Relaxed structures from a DFT study of HF adsorbed on amorphous Ta2O5 with 4.7 OH per nm²

They can include metastable forms and reference structures, such as a clean host or a free molecule. Learned potentials proposed many of the starting structures, and made any amorphous part.

A slab (FH13O66Ta24), relaxed in r2SCAN+rVV10 with the first 49 atoms held:
104
Lattice="11.1278 0 0 -0.443 11.4116 0 0 0 29" pbc="T T F"
H 3.724 9.519 5
H 2.882 7.387 5.176
O 2.842 9.295 5.318
O 2.924 6.495 5.567
H 0.595 9.244 5.573
H 1.855 0.684 6.546
O 0.745 9.534 6.479
H 6.773 5.905 6.679
O 9.882 7.999 6.74
O 7.698 6.181 6.752
O 4.599 10.291 6.785
O 2.536 0.328 7.125
O 4.84 5.154 7.054
Ta 2.679 9.712 7.248
Ta 3.183 6.081 7.387
O 7.596 0.341 7.471
O 9.711 10.951 7.577
H 5.228 4.593 7.747
O 1.61 5.16 7.701
O 10.525 2.332 7.774
O 10.202 5.142 7.752
Ta 9.133 6.652 7.841
O 3.209 7.957 7.753
Ta 5.841 0.005 8.033
O 1.934 2.64 7.963
Ta 10.502 9.309 8.037
O 4.866 1.625 8.154
Ta 9.224 1.087 8.33
Ta 0.371 3.85 8.551
O 7.918 2.576 8.663
O 1.227 9.525 8.707
Ta 3.028 1.444 8.814
O 8.508 8.423 8.819
O 3.427 10.754 8.916
O -0.254 7.551 9.128
O 3.652 5.793 9.381
O 8.093 5.995 9.474
O 5.946 4.169 9.618
O 5.814 10.594 9.649
Ta 7.89 4.029 9.814
O 9.86 3.814 9.904
O 9.649 0.663 10.041
O 5.704 8.032 9.97
O 10.435 9.963 10.014
O 1.763 1.004 10.234
O 3.557 2.826 10.165
O 1.224 3.877 10.188
Ta 7.494 7.897 10.373
O 2.809 8.551 10.393
Ta 4.321 4.61 10.553
Ta 0.8 8.416 10.559
Ta 4.368 9.525 10.578
Ta -0.212 11.399 11.224
O 1.25 6.772 11.443
O 7.699 9.395 11.482
O 3.784 11.185 11.519
O -0.038 2.027 11.562
O 8.004 3.508 11.585
Ta 1.953 2.717 11.714
O 10.211 8.079 11.721
O 0.991 9.979 11.722
O 2.911 4.607 11.949
O 5.375 5.505 11.877
Ta 10.03 3.581 11.982
O 9.97 5.418 11.997
O 7.702 6.812 11.995
O 4.858 8.993 12.33
O 3.583 2.288 12.66
O 9.686 11.102 12.686
O 1.638 0.874 12.774
O 0.79 3.909 12.854
Ta 3.49 0.384 13.086
Ta 1.718 5.809 13.06
Ta 9.635 7.007 13.093
Ta 8.183 10.155 13.186
Ta 6.498 5.916 13.319
O 6.684 11.293 13.263
O 2.996 7.18 13.359
O 9.388 3.147 13.748
O 0.127 6.627 13.94
O 8.664 8.482 13.972
O 2.903 10.05 13.963
Ta 4.059 8.558 14.052
O 8.335 5.667 14.162
O 5.64 7.19 14.238
O 6.299 4.252 14.258
O 4.817 0.794 14.472
O 2.366 5.201 14.812
Ta 8.02 3.738 14.892
Ta 6.519 0.316 15.102
O 5.458 9.681 15.07
H 2.037 4.407 15.24
O 8.026 10.774 15.182
O 7.365 2.016 15.304
H 3.203 7.019 15.939
O 3.558 7.921 15.908
H 5.663 9.254 15.927
H 8.36 10.261 15.921
O 8.611 4.234 16.607
H 4.407 8.284 16.911
O 6.296 0.033 16.96
H 8.757 5.113 16.962
F 5.174 8.683 17.479
H 5.572 10.673 17.469

A slab (FH13O66Ta24), relaxed in r2SCAN+rVV10 with the first 49 atoms held:
104
Lattice="11.1278 0 0 -0.443 11.4116 0 0 0 29" pbc="T T F"
H 3.724 9.519 5
H 2.882 7.387 5.176
O 2.842 9.295 5.318
O 2.924 6.495 5.567
H 0.595 9.244 5.573
H 1.855 0.684 6.546
O 0.745 9.534 6.479
H 6.773 5.905 6.679
O 9.882 7.999 6.74
O 7.698 6.181 6.752
O 4.599 10.291 6.785
O 2.536 0.328 7.125
O 4.84 5.154 7.054
Ta 2.679 9.712 7.248
Ta 3.183 6.081 7.387
O 7.596 0.341 7.471
O 9.711 10.951 7.577
H 5.228 4.593 7.747
O 1.61 5.16 7.701
O 10.525 2.332 7.774
O 10.202 5.142 7.752
Ta 9.133 6.652 7.841
O 3.209 7.957 7.753
Ta 5.841 0.005 8.033
O 1.934 2.64 7.963
Ta 10.502 9.309 8.037
O 4.866 1.625 8.154
Ta 9.224 1.087 8.33
Ta 0.371 3.85 8.551
O 7.918 2.576 8.663
O 1.227 9.525 8.707
Ta 3.028 1.444 8.814
O 8.508 8.423 8.819
O 3.427 10.754 8.916
O -0.254 7.551 9.128
O 3.652 5.793 9.381
O 8.093 5.995 9.474
O 5.946 4.169 9.618
O 5.814 10.594 9.649
Ta 7.89 4.029 9.814
O 9.86 3.814 9.904
O 9.649 0.663 10.041
O 5.704 8.032 9.97
O 10.435 9.963 10.014
O 1.763 1.004 10.234
O 3.557 2.826 10.165
O 1.224 3.877 10.188
Ta 7.494 7.897 10.373
O 2.809 8.551 10.393
Ta 0.812 8.448 10.535
Ta 4.331 4.611 10.556
Ta 4.38 9.512 10.613
Ta 0.228 -0.001 11.222
O 1.24 6.752 11.386
O 7.71 9.41 11.463
O 3.773 11.204 11.515
O -0.044 2.026 11.552
O 8.009 3.524 11.585
Ta 1.953 2.704 11.716
O 10.235 8.095 11.719
O 1 9.99 11.715
O 5.393 5.465 11.913
Ta 10.05 3.6 11.961
O 2.93 4.591 11.976
O 9.988 5.441 11.983
O 7.703 6.83 11.997
O 4.81 8.98 12.339
O 3.559 2.28 12.697
O 9.696 11.11 12.692
O 1.621 0.867 12.762
O 0.788 3.919 12.814
Ta 1.716 5.848 12.974
Ta 3.47 0.357 13.086
Ta 9.659 7.021 13.087
Ta 8.187 10.16 13.164
O 6.689 11.291 13.246
O 3.076 7.106 13.253
Ta 6.503 5.944 13.351
O 9.402 3.157 13.726
O 0.175 6.671 13.918
O 8.66 8.487 13.96
O 2.895 10.043 13.987
O 8.37 5.676 14.117
Ta 4.006 8.516 14.152
O 5.673 7.255 14.27
O 6.311 4.363 14.402
O 4.811 0.778 14.462
Ta 8.096 3.778 14.901
O 2.143 5.181 14.895
H 2.864 4.55 15.009
Ta 6.526 0.363 15.075
O 5.412 9.687 15.125
O 7.352 2.05 15.228
O 7.987 10.758 15.174
H 6.079 9.103 15.507
H 1.046 4.825 15.738
O 3.328 7.827 15.786
H 2.883 6.97 15.866
H 8.412 10.355 15.935
F 0.299 4.571 16.363
O 8.81 4.214 16.554
H 9.776 4.402 16.633
O 6.327 0.158 16.96
H 5.477 10.856 17.452

A slab (FH13O66Ta24), relaxed in r2SCAN+rVV10 with the first 49 atoms held:
104
Lattice="11.1278 0 0 -0.443 11.4116 0 0 0 29" pbc="T T F"
H 3.724 9.519 5
H 2.882 7.387 5.176
O 2.842 9.295 5.318
O 2.924 6.495 5.567
H 0.595 9.244 5.573
H 1.855 0.684 6.546
O 0.745 9.534 6.479
H 6.773 5.905 6.679
O 9.882 7.999 6.74
O 7.698 6.181 6.752
O 4.599 10.291 6.785
O 2.536 0.328 7.125
O 4.84 5.154 7.054
Ta 2.679 9.712 7.248
Ta 3.183 6.081 7.387
O 7.596 0.341 7.471
O 9.711 10.951 7.577
H 5.228 4.593 7.747
O 1.61 5.16 7.701
O 10.525 2.332 7.774
O 10.202 5.142 7.752
Ta 9.133 6.652 7.841
O 3.209 7.957 7.753
Ta 5.841 0.005 8.033
O 1.934 2.64 7.963
Ta 10.502 9.309 8.037
O 4.866 1.625 8.154
Ta 9.224 1.087 8.33
Ta 0.371 3.85 8.551
O 7.918 2.576 8.663
O 1.227 9.525 8.707
Ta 3.028 1.444 8.814
O 8.508 8.423 8.819
O 3.427 10.754 8.916
O -0.254 7.551 9.128
O 3.652 5.793 9.381
O 8.093 5.995 9.474
O 5.946 4.169 9.618
O 5.814 10.594 9.649
Ta 7.89 4.029 9.814
O 9.86 3.814 9.904
O 9.649 0.663 10.041
O 5.704 8.032 9.97
O 10.435 9.963 10.014
O 1.763 1.004 10.234
O 3.557 2.826 10.165
O 1.224 3.877 10.188
Ta 7.494 7.897 10.373
O 2.809 8.551 10.393
Ta 4.321 4.611 10.553
Ta 0.8 8.416 10.559
Ta 4.368 9.525 10.578
Ta -0.213 11.401 11.223
O 1.251 6.773 11.441
O 7.701 9.397 11.477
O 3.78 11.186 11.514
O -0.04 2.029 11.559
O 8.005 3.509 11.587
Ta 1.952 2.718 11.713
O 10.211 8.079 11.721
O 0.991 9.981 11.721
O 2.912 4.606 11.949
O 5.372 5.511 11.876
Ta 10.031 3.582 11.983
O 9.97 5.419 11.996
O 7.699 6.814 11.996
O 4.857 8.999 12.332
O 3.579 2.285 12.659
O 9.686 11.104 12.686
O 1.631 0.874 12.774
O 0.79 3.911 12.854
Ta 3.481 0.38 13.081
Ta 1.719 5.809 13.06
Ta 9.636 7.007 13.093
Ta 8.183 10.155 13.182
Ta 6.491 5.921 13.321
O 6.676 11.285 13.253
O 3.001 7.178 13.356
O 9.398 3.144 13.752
O 0.13 6.629 13.935
O 8.66 8.482 13.968
O 2.897 10.05 13.961
Ta 4.056 8.558 14.054
O 8.336 5.659 14.152
O 5.64 7.202 14.24
O 6.283 4.264 14.266
O 4.808 0.794 14.466
O 2.362 5.206 14.814
Ta 8.018 3.751 14.879
Ta 6.512 0.319 15.085
O 5.443 9.692 15.086
O 8.021 10.774 15.178
O 7.355 2.025 15.263
H 2.006 4.429 15.252
H 3.184 7.03 15.944
O 3.543 7.93 15.907
H 8.338 10.237 15.909
H 5.634 9.275 15.95
O 8.561 4.226 16.618
H 4.359 8.326 16.932
O 6.308 0.07 16.956
H 8.44 3.734 17.434
F 5.101 8.746 17.512
H 5.563 10.719 17.466
